Relaxed structures from a DFT study of these cases:
- a layer of atomic F on the Ir(111) surface; 10.3 F atoms/nm²
- subsurface interstitial F under the Ir(111) surface
- inward diffusion of F at the Ir(111) surface
- outward diffusion of F at the Ir(111) surface
- the transition state for diffusion of F into the Ir(111) surface

They can include metastable forms, forms that only their symmetry keeps from distorting, and reference structures, such as a clean host or a free molecule. Many lattices were held, and may come from another functional. Learned potentials proposed many of the starting structures, and made any amorphous part.

A slab (6 F and 54 Ir atoms), relaxed in rev-vdW-DF2 with the first 18 atoms held:
60
Lattice="8.1915 0 0 -4.0958 7.0941 0 0 0 24.6" pbc="T T F"
Ir 1.365 0.788 5.5
Ir 4.096 0.788 5.5
Ir 6.826 0.788 5.5
Ir 0 3.153 5.5
Ir 2.731 3.153 5.5
Ir 5.461 3.153 5.5
Ir -1.365 5.518 5.5
Ir 1.365 5.518 5.5
Ir 4.096 5.518 5.5
Ir 0 0 7.73
Ir 2.731 0 7.73
Ir 5.461 0 7.73
Ir -1.365 2.365 7.73
Ir 1.365 2.365 7.73
Ir 4.096 2.365 7.73
Ir -2.73 4.729 7.73
Ir 0 4.729 7.73
Ir 2.73 4.729 7.73
Ir -0.001 1.576 9.938
Ir 2.729 1.579 9.936
Ir 5.465 1.579 9.936
Ir -1.367 3.942 9.941
Ir 1.367 3.938 9.936
Ir 4.096 3.941 9.94
Ir -2.73 6.304 9.941
Ir -0.003 6.304 9.927
Ir 2.735 6.308 9.935
Ir 1.367 0.789 12.158
Ir 4.099 0.785 12.156
Ir 6.834 0.792 12.17
Ir 2.726 3.149 12.181
Ir 0.002 3.153 12.158
Ir 5.461 3.151 12.177
Ir -1.365 5.517 12.176
Ir 1.364 5.521 12.156
Ir 4.094 5.518 12.177
Ir 5.465 0.001 14.347
Ir 4.098 2.379 14.375
Ir -0.011 4.712 14.386
Ir 2.744 4.724 14.375
Ir 5.46 4.728 14.443
Ir -1.385 7.092 14.387
Ir 1.36 2.36 14.464
Ir 6.819 2.358 14.452
Ir 4.088 7.09 14.452
Ir 5.45 1.558 16.549
Ir -0.017 6.295 16.482
Ir 2.709 6.305 16.549
Ir -0.013 1.569 16.613
Ir 2.745 1.595 16.556
Ir -1.341 3.947 16.588
Ir 1.389 3.943 16.555
Ir 4.085 3.935 16.569
Ir -2.713 6.323 16.589
F 4.112 1.147 18.233
F 1.682 5.353 18.232
F -0.007 1.57 18.544
F 4.055 3.918 18.498
F -1.268 3.996 18.512
F -2.633 6.359 18.512

A slab (6 F and 54 Ir atoms), relaxed in rev-vdW-DF2 with the first 18 atoms held:
60
Lattice="8.1915 0 0 -4.0958 7.0941 0 0 0 24.6" pbc="T T F"
Ir 1.365 0.788 5.5
Ir 4.096 0.788 5.5
Ir 6.826 0.788 5.5
Ir 0 3.153 5.5
Ir 2.731 3.153 5.5
Ir 5.461 3.153 5.5
Ir -1.365 5.518 5.5
Ir 1.365 5.518 5.5
Ir 4.096 5.518 5.5
Ir 0 0 7.73
Ir 2.731 0 7.73
Ir 5.461 0 7.73
Ir -1.365 2.365 7.73
Ir 1.365 2.365 7.73
Ir 4.096 2.365 7.73
Ir -2.73 4.729 7.73
Ir 0 4.729 7.73
Ir 2.73 4.729 7.73
Ir 0 1.574 9.93
Ir 2.732 1.579 9.942
Ir 5.46 1.579 9.942
Ir -1.37 3.945 9.936
Ir 1.37 3.944 9.936
Ir 4.096 3.937 9.933
Ir -2.727 6.308 9.936
Ir 0 6.307 9.943
Ir 2.727 6.307 9.936
Ir 4.096 5.519 12.148
Ir 1.369 0.79 12.172
Ir 4.096 0.787 12.166
Ir 6.823 0.789 12.172
Ir 0 3.153 12.151
Ir 2.732 3.161 12.175
Ir 5.46 3.16 12.175
Ir -1.365 5.519 12.178
Ir 1.365 5.519 12.178
Ir 4.096 7.087 14.342
Ir 4.096 2.344 14.441
Ir 1.381 2.362 14.373
Ir 6.811 2.362 14.373
Ir 0 4.742 14.376
Ir 2.73 4.71 14.438
Ir 5.462 4.71 14.438
Ir -1.362 7.084 14.448
Ir 1.363 7.084 14.447
Ir 0 1.551 16.477
Ir 2.69 1.578 16.586
Ir 5.502 1.578 16.585
Ir 4.096 3.906 16.59
Ir -1.358 3.955 16.55
Ir 1.358 3.955 16.551
Ir -2.76 6.32 16.566
Ir 0 6.287 16.591
Ir 2.76 6.321 16.566
F 0.001 3.508 18.219
F 4.101 6.499 18.278
F 2.543 1.569 18.51
F 5.648 1.569 18.51
F 4.095 3.905 18.515
F 0 6.267 18.52

A slab (6 F and 54 Ir atoms), relaxed in rev-vdW-DF2 with the first 18 atoms held:
60
Lattice="8.1915 0 0 -4.0958 7.0941 0 0 0 24.6" pbc="T T F"
Ir 1.365 0.788 5.5
Ir 4.096 0.788 5.5
Ir 6.826 0.788 5.5
Ir 0 3.153 5.5
Ir 2.731 3.153 5.5
Ir 5.461 3.153 5.5
Ir -1.365 5.518 5.5
Ir 1.365 5.518 5.5
Ir 4.096 5.518 5.5
Ir 0 0 7.73
Ir 2.731 0 7.73
Ir 5.461 0 7.73
Ir -1.365 2.365 7.73
Ir 1.365 2.365 7.73
Ir 4.096 2.365 7.73
Ir -2.73 4.729 7.73
Ir 0 4.729 7.73
Ir 2.73 4.729 7.73
Ir -0.003 1.575 9.937
Ir 2.731 1.58 9.938
Ir 5.463 1.575 9.938
Ir -1.365 3.936 9.933
Ir 1.368 3.94 9.938
Ir 4.093 3.94 9.938
Ir -2.735 6.309 9.933
Ir 0.005 6.309 9.933
Ir 2.73 6.309 9.937
Ir -1.365 5.517 12.144
Ir 1.369 0.786 12.169
Ir 4.092 0.786 12.169
Ir 6.826 0.788 12.166
Ir 0 3.157 12.17
Ir 2.731 3.153 12.17
Ir 5.461 3.157 12.17
Ir 1.361 5.515 12.169
Ir 4.099 5.515 12.169
Ir 2.731 0.017 14.369
Ir 5.475 0.008 14.413
Ir 8.178 0.008 14.413
Ir 6.826 2.349 14.413
Ir 1.367 2.366 14.437
Ir 4.094 2.366 14.437
Ir 0.015 4.721 14.369
Ir 2.731 4.728 14.436
Ir 5.446 4.721 14.368
Ir -1.365 3.99 16.524
Ir -2.688 6.282 16.525
Ir -0.042 6.282 16.525
Ir 2.731 1.537 16.581
Ir -0.002 1.576 16.584
Ir 5.463 1.576 16.584
Ir 1.331 3.961 16.581
Ir 4.131 3.962 16.581
Ir 2.731 6.308 16.584
F 2.731 1.479 18.502
F -0.002 1.576 18.5
F 5.464 1.576 18.5
F 1.279 3.992 18.502
F 4.183 3.992 18.502
F 2.731 6.309 18.5

A slab (6 F and 54 Ir atoms), relaxed in rev-vdW-DF2 with the first 18 atoms held:
60
Lattice="8.1915 0 0 -4.0958 7.0941 0 0 0 24.6" pbc="T T F"
Ir 1.365 0.788 5.5
Ir 4.096 0.788 5.5
Ir 6.826 0.788 5.5
Ir 0 3.153 5.5
Ir 2.731 3.153 5.5
Ir 5.461 3.153 5.5
Ir -1.365 5.518 5.5
Ir 1.365 5.518 5.5
Ir 4.096 5.518 5.5
Ir 0 0 7.73
Ir 2.731 0 7.73
Ir 5.461 0 7.73
Ir -1.365 2.365 7.73
Ir 1.365 2.365 7.73
Ir 4.096 2.365 7.73
Ir -2.73 4.729 7.73
Ir 0 4.729 7.73
Ir 2.73 4.729 7.73
Ir -0.001 1.578 9.939
Ir 2.731 1.578 9.936
Ir 5.463 1.578 9.939
Ir -1.365 3.938 9.93
Ir 1.365 3.943 9.939
Ir 4.096 3.943 9.939
Ir -2.734 6.307 9.933
Ir 0.004 6.307 9.933
Ir 2.73 6.304 9.94
Ir 1.365 0.787 12.168
Ir 4.096 0.787 12.168
Ir 6.827 0.797 12.163
Ir 0.005 3.154 12.173
Ir 2.731 3.154 12.163
Ir 5.457 3.154 12.173
Ir -1.365 5.519 12.156
Ir 1.366 5.521 12.174
Ir 4.095 5.521 12.174
Ir 2.731 0 14.339
Ir 6.827 2.341 14.421
Ir 1.351 2.374 14.407
Ir 4.11 2.374 14.406
Ir 0.013 4.726 14.382
Ir 2.731 4.723 14.441
Ir 5.448 4.726 14.382
Ir 1.365 7.085 14.448
Ir 4.097 7.085 14.448
Ir 2.731 1.564 16.514
Ir -1.365 3.926 16.515
Ir -2.693 6.33 16.548
Ir -0.037 6.33 16.549
Ir 0.021 1.583 16.593
Ir 5.44 1.583 16.592
Ir 1.342 3.941 16.584
Ir 4.12 3.941 16.584
Ir 2.731 6.297 16.593
F -1.365 6.023 18.265
F 0.075 1.555 18.519
F 5.387 1.554 18.518
F 1.262 3.993 18.508
F 4.201 3.991 18.508
F 2.732 6.306 18.506

A slab (6 F and 54 Ir atoms), relaxed in rev-vdW-DF2 with the first 18 atoms held:
60
Lattice="8.1915 0 0 -4.0958 7.0941 0 0 0 24.6" pbc="T T F"
Ir 1.365 0.788 5.5
Ir 4.096 0.788 5.5
Ir 6.826 0.788 5.5
Ir 0 3.153 5.5
Ir 2.731 3.153 5.5
Ir 5.461 3.153 5.5
Ir -1.365 5.518 5.5
Ir 1.365 5.518 5.5
Ir 4.096 5.518 5.5
Ir 0 0 7.73
Ir 2.731 0 7.73
Ir 5.461 0 7.73
Ir -1.365 2.365 7.73
Ir 1.365 2.365 7.73
Ir 4.096 2.365 7.73
Ir -2.73 4.729 7.73
Ir 0 4.729 7.73
Ir 2.73 4.729 7.73
Ir 0 1.57 9.939
Ir 2.731 1.57 9.939
Ir 5.461 1.57 9.939
Ir -1.365 3.943 9.934
Ir 1.365 3.943 9.934
Ir 4.096 3.943 9.934
Ir -2.731 6.307 9.937
Ir 0 6.307 9.937
Ir 2.731 6.307 9.937
Ir 1.365 0.79 12.177
Ir 4.096 0.79 12.177
Ir 6.826 0.79 12.177
Ir 0 3.15 12.154
Ir 2.73 3.15 12.154
Ir 5.461 3.15 12.153
Ir -1.365 5.514 12.171
Ir 1.365 5.514 12.171
Ir 4.096 5.514 12.171
Ir 1.365 2.343 14.402
Ir 4.095 2.343 14.402
Ir 6.826 2.343 14.402
Ir -2.731 4.739 14.372
Ir -0.001 4.739 14.372
Ir 2.73 4.739 14.372
Ir -1.366 7.091 14.446
Ir 1.364 7.091 14.446
Ir 4.095 7.091 14.446
Ir -1.366 3.935 16.519
Ir 1.365 3.935 16.519
Ir 4.096 3.935 16.519
Ir -0.001 1.604 16.583
Ir 2.73 1.605 16.583
Ir 5.46 1.605 16.583
Ir -2.732 6.255 16.59
Ir -0.001 6.255 16.59
Ir 2.729 6.255 16.59
F 0 1.656 18.504
F 2.731 1.657 18.504
F 5.461 1.657 18.504
F -2.732 6.184 18.511
F -0.001 6.184 18.511
F 2.729 6.184 18.511

A slab (6 F and 54 Ir atoms), relaxed in rev-vdW-DF2 with the first 18 atoms held:
60
Lattice="8.1915 0 0 -4.0958 7.0941 0 0 0 24.6" pbc="T T F"
Ir 1.365 0.788 5.5
Ir 4.096 0.788 5.5
Ir 6.826 0.788 5.5
Ir 0 3.153 5.5
Ir 2.731 3.153 5.5
Ir 5.461 3.153 5.5
Ir -1.365 5.518 5.5
Ir 1.365 5.518 5.5
Ir 4.096 5.518 5.5
Ir 0 0 7.73
Ir 2.731 0 7.73
Ir 5.461 0 7.73
Ir -1.365 2.365 7.73
Ir 1.365 2.365 7.73
Ir 4.096 2.365 7.73
Ir -2.73 4.729 7.73
Ir 0 4.729 7.73
Ir 2.73 4.729 7.73
Ir -0.005 1.579 9.938
Ir 2.73 1.578 9.933
Ir 5.466 1.579 9.938
Ir -1.365 3.935 9.938
Ir 1.364 3.94 9.938
Ir 4.097 3.94 9.938
Ir -2.732 6.305 9.933
Ir 0.001 6.305 9.933
Ir 2.731 6.307 9.938
Ir 1.369 0.785 12.162
Ir 4.091 0.785 12.162
Ir 6.826 0.786 12.175
Ir 0.002 3.154 12.175
Ir 2.73 3.152 12.162
Ir 5.459 3.154 12.175
Ir -1.365 5.522 12.163
Ir 1.365 5.517 12.162
Ir 4.096 5.517 12.162
Ir -1.366 7.093 14.339
Ir 5.478 0.006 14.405
Ir 8.175 0.006 14.405
Ir 1.351 2.375 14.405
Ir 4.11 2.375 14.405
Ir 0.003 4.711 14.406
Ir 2.73 4.729 14.43
Ir 5.458 4.711 14.406
Ir -1.365 2.364 14.458
Ir 2.73 1.522 16.525
Ir -2.683 6.332 16.526
Ir -0.048 6.332 16.526
Ir 0.033 1.556 16.589
Ir 5.427 1.556 16.589
Ir 1.364 3.939 16.575
Ir 4.096 3.939 16.575
Ir -1.365 3.979 16.59
Ir 2.73 6.308 16.575
F 0.082 1.529 18.511
F 5.378 1.528 18.51
F 1.364 3.94 18.491
F 4.096 3.939 18.491
F -1.366 4.029 18.51
F 2.73 6.307 18.491

A slab (6 F and 54 Ir atoms), relaxed in rev-vdW-DF2 with the first 18 atoms held:
60
Lattice="8.1915 0 0 -4.0958 7.0941 0 0 0 24.6" pbc="T T F"
Ir 1.365 0.788 5.5
Ir 4.096 0.788 5.5
Ir 6.826 0.788 5.5
Ir 0 3.153 5.5
Ir 2.731 3.153 5.5
Ir 5.461 3.153 5.5
Ir -1.365 5.518 5.5
Ir 1.365 5.518 5.5
Ir 4.096 5.518 5.5
Ir 0 0 7.73
Ir 2.731 0 7.73
Ir 5.461 0 7.73
Ir -1.365 2.365 7.73
Ir 1.365 2.365 7.73
Ir 4.096 2.365 7.73
Ir -2.73 4.729 7.73
Ir 0 4.729 7.73
Ir 2.73 4.729 7.73
Ir 2.731 1.518 9.888
Ir 1.314 3.97 9.891
Ir 4.147 3.97 9.891
Ir -0.009 1.574 9.969
Ir 5.47 1.574 9.969
Ir -1.365 3.937 9.959
Ir -2.733 6.306 9.96
Ir 0.003 6.305 9.96
Ir 2.731 6.312 9.97
Ir 2.731 3.156 11.814
Ir 1.369 0.807 12.234
Ir 4.092 0.807 12.234
Ir 6.826 0.785 12.213
Ir 0.014 3.146 12.233
Ir 5.447 3.146 12.233
Ir -1.365 5.523 12.237
Ir 1.379 5.506 12.248
Ir 4.082 5.506 12.248
F 2.73 3.142 13.77
Ir 2.73 0.013 14.425
Ir 5.486 0.008 14.544
Ir 8.165 0.008 14.544
Ir 6.826 2.336 14.548
Ir 0.02 4.713 14.464
Ir 5.44 4.713 14.464
Ir 1.138 2.259 14.664
Ir 4.323 2.26 14.665
Ir 2.73 4.954 14.699
Ir 2.73 1.526 16.637
Ir -1.365 4.016 16.654
Ir 1.324 3.951 16.717
Ir 4.137 3.951 16.717
Ir -2.661 6.307 16.651
Ir -0.07 6.307 16.651
Ir -0.013 1.561 16.821
Ir 5.474 1.56 16.821
Ir 2.731 6.347 16.809
F 1.315 3.958 18.648
F 4.145 3.958 18.648
F 0.053 1.554 18.739
F 5.408 1.554 18.739
F 2.73 6.309 18.717

A slab (6 F and 54 Ir atoms), relaxed in rev-vdW-DF2 with the first 18 atoms held:
60
Lattice="8.1915 0 0 -4.0958 7.0941 0 0 0 24.6" pbc="T T F"
Ir 1.365 0.788 5.5
Ir 4.096 0.788 5.5
Ir 6.826 0.788 5.5
Ir 0 3.153 5.5
Ir 2.731 3.153 5.5
Ir 5.461 3.153 5.5
Ir -1.365 5.518 5.5
Ir 1.365 5.518 5.5
Ir 4.096 5.518 5.5
Ir 0 0 7.73
Ir 2.731 0 7.73
Ir 5.461 0 7.73
Ir -1.365 2.365 7.73
Ir 1.365 2.365 7.73
Ir 4.096 2.365 7.73
Ir -2.73 4.729 7.73
Ir 0 4.729 7.73
Ir 2.73 4.729 7.73
Ir 0.002 1.572 9.934
Ir 2.734 1.577 9.941
Ir 5.467 1.576 9.932
Ir -1.356 3.935 9.934
Ir 1.37 3.945 9.935
Ir 4.085 3.939 9.936
Ir -2.732 6.311 9.936
Ir 0.005 6.307 9.933
Ir 2.732 6.306 9.928
Ir 5.448 3.154 12.137
Ir 1.373 0.793 12.17
Ir 4.087 0.796 12.173
Ir 6.845 0.789 12.173
Ir -0.011 3.161 12.15
Ir 2.721 3.152 12.173
Ir -1.37 5.523 12.16
Ir 1.364 5.496 12.176
Ir 4.095 5.506 12.165
Ir 6.734 2.365 14.344
Ir 5.492 0.025 14.416
Ir 4.075 2.375 14.434
F 1.17 2.479 14.442
Ir 5.439 4.729 14.378
Ir 0.026 4.761 14.374
Ir 4.084 7.036 14.366
Ir -1.351 7.088 14.361
Ir 2.725 4.723 14.464
Ir 0.263 1.795 16.28
Ir -1.29 3.942 16.487
Ir -2.573 6.27 16.539
Ir 2.811 1.497 16.591
Ir 5.523 1.611 16.576
Ir 4.121 3.936 16.58
Ir 0.046 6.339 16.555
Ir 2.745 6.341 16.645
Ir 1.375 4.105 16.743
Ir 0.339 0.452 18.256
F 5.804 1.72 18.507
F 4.245 3.988 18.513
F 1.382 3.669 18.639
F 2.748 6.326 18.766
F 0.741 0.786 20.064

A slab (6 F and 54 Ir atoms), relaxed in rev-vdW-DF2 with the first 18 atoms held:
60
Lattice="8.1915 0 0 -4.0958 7.0941 0 0 0 24.6" pbc="T T F"
Ir 1.365 0.788 5.5
Ir 4.096 0.788 5.5
Ir 6.826 0.788 5.5
Ir 0 3.153 5.5
Ir 2.731 3.153 5.5
Ir 5.461 3.153 5.5
Ir -1.365 5.518 5.5
Ir 1.365 5.518 5.5
Ir 4.096 5.518 5.5
Ir 0 0 7.73
Ir 2.731 0 7.73
Ir 5.461 0 7.73
Ir -1.365 2.365 7.73
Ir 1.365 2.365 7.73
Ir 4.096 2.365 7.73
Ir -2.73 4.729 7.73
Ir 0 4.729 7.73
Ir 2.73 4.729 7.73
Ir 0 1.579 9.939
Ir 2.731 1.576 9.936
Ir 5.461 1.579 9.939
Ir -1.365 3.936 9.933
Ir 1.364 3.941 9.94
Ir 4.098 3.941 9.94
Ir -2.735 6.305 9.931
Ir 0.005 6.306 9.931
Ir 2.731 6.303 9.94
Ir 1.364 0.787 12.165
Ir 4.097 0.787 12.165
Ir 6.826 0.785 12.158
Ir 0 3.148 12.175
Ir 5.46 3.148 12.175
Ir 2.73 3.152 12.163
Ir -1.365 5.522 12.155
Ir 1.365 5.519 12.174
Ir 4.096 5.519 12.174
Ir 2.73 0.001 14.339
Ir 5.462 0.001 14.44
Ir 8.19 0.002 14.44
Ir 1.355 2.377 14.408
Ir 4.106 2.377 14.408
Ir 0.012 4.721 14.372
Ir 2.73 4.723 14.437
Ir 5.449 4.721 14.372
Ir 6.826 2.36 14.452
Ir 2.73 1.537 16.522
Ir -1.365 3.942 16.534
Ir -2.719 6.332 16.53
Ir -0.011 6.332 16.531
Ir 0.031 1.584 16.596
Ir 5.429 1.584 16.596
Ir 1.347 3.945 16.578
Ir 4.114 3.945 16.578
Ir 2.73 6.302 16.588
F -1.364 5.46 18.195
F 0.07 1.562 18.522
F 5.391 1.562 18.522
F 1.282 3.989 18.502
F 4.179 3.989 18.502
F 2.731 6.308 18.503

A slab (6 F and 54 Ir atoms), relaxed in rev-vdW-DF2 with the first 18 atoms held:
60
Lattice="8.1915 0 0 -4.0958 7.0941 0 0 0 24.6" pbc="T T F"
Ir 1.365 0.788 5.5
Ir 4.096 0.788 5.5
Ir 6.826 0.788 5.5
Ir 0 3.153 5.5
Ir 2.731 3.153 5.5
Ir 5.461 3.153 5.5
Ir -1.365 5.518 5.5
Ir 1.365 5.518 5.5
Ir 4.096 5.518 5.5
Ir 0 0 7.73
Ir 2.731 0 7.73
Ir 5.461 0 7.73
Ir -1.365 2.365 7.73
Ir 1.365 2.365 7.73
Ir 4.096 2.365 7.73
Ir -2.73 4.729 7.73
Ir 0 4.729 7.73
Ir 2.73 4.729 7.73
Ir -0.004 1.578 9.949
Ir 2.73 1.567 9.947
Ir 5.464 1.577 9.948
Ir -1.366 3.938 9.948
Ir 1.379 3.948 9.92
Ir 4.082 3.947 9.92
Ir -2.725 6.311 9.944
Ir -0.006 6.311 9.945
Ir 2.73 6.294 9.913
Ir 6.826 0.581 12.074
Ir 0.179 3.255 12.082
Ir 5.282 3.255 12.081
Ir 1.349 0.802 12.207
Ir 4.111 0.802 12.206
Ir 2.73 3.145 12.221
Ir -1.366 5.499 12.203
Ir 1.351 5.522 12.237
Ir 4.109 5.522 12.236
F 6.826 2.364 13.137
Ir 2.731 0.008 14.371
Ir 5.488 0.011 14.489
Ir 8.164 0.011 14.491
Ir 1.312 2.375 14.501
Ir 4.145 2.378 14.499
Ir 0.002 4.701 14.465
Ir 2.728 4.713 14.541
Ir 5.456 4.701 14.465
Ir 6.822 2.275 15.128
Ir 2.732 1.527 16.616
Ir -2.68 6.331 16.615
Ir -0.053 6.333 16.616
Ir 1.328 3.943 16.68
Ir 4.133 3.944 16.681
Ir 2.729 6.307 16.685
Ir -1.365 4.147 16.779
Ir 0.183 1.481 16.937
Ir 5.275 1.482 16.942
F 1.31 3.979 18.613
F 4.154 3.984 18.613
F 2.731 6.275 18.606
F 0.043 1.556 18.838
F 5.418 1.558 18.842

A slab (6 F and 54 Ir atoms), relaxed in rev-vdW-DF2 with the first 18 atoms held:
60
Lattice="8.1915 0 0 -4.0958 7.0941 0 0 0 24.6" pbc="T T F"
Ir 1.365 0.788 5.5
Ir 4.096 0.788 5.5
Ir 6.826 0.788 5.5
Ir 0 3.153 5.5
Ir 2.731 3.153 5.5
Ir 5.461 3.153 5.5
Ir -1.365 5.518 5.5
Ir 1.365 5.518 5.5
Ir 4.096 5.518 5.5
Ir 0 0 7.73
Ir 2.731 0 7.73
Ir 5.461 0 7.73
Ir -1.365 2.365 7.73
Ir 1.365 2.365 7.73
Ir 4.096 2.365 7.73
Ir -2.73 4.729 7.73
Ir 0 4.729 7.73
Ir 2.73 4.729 7.73
Ir -0.004 1.577 9.931
Ir 2.732 1.578 9.928
Ir 5.456 1.573 9.941
Ir -1.365 3.946 9.939
Ir 1.362 3.938 9.936
Ir 4.095 3.939 9.938
Ir -2.737 6.303 9.927
Ir 0.003 6.306 9.929
Ir 2.73 6.316 9.935
Ir 1.351 0.795 12.162
Ir 4.103 0.796 12.176
Ir 6.822 0.779 12.158
Ir 5.493 3.133 12.152
Ir -0.001 3.156 12.162
Ir 2.741 3.151 12.166
Ir -1.372 5.505 12.167
Ir 1.364 5.509 12.167
Ir 4.1 5.5 12.167
Ir 2.705 0.015 14.358
Ir 5.443 0.027 14.417
Ir 1.422 2.388 14.365
Ir 4.117 2.371 14.422
Ir 2.709 4.735 14.425
Ir 5.425 4.724 14.39
Ir 0.012 4.755 14.373
Ir 4.097 7.039 14.365
F -1.15 2.218 14.526
Ir -0.248 1.706 16.445
Ir 1.283 3.925 16.539
Ir -1.363 4.053 16.539
Ir -0.077 6.326 16.535
Ir 2.742 1.608 16.631
Ir 4.096 3.943 16.564
Ir -2.751 6.253 16.622
Ir 2.713 6.351 16.55
Ir 5.336 1.503 16.684
Ir 1.108 0.93 18.314
F 1.16 3.833 18.502
F 4.105 3.974 18.498
F 2.795 6.396 18.5
F 5.631 1.719 18.597
F 1.009 0.947 20.184
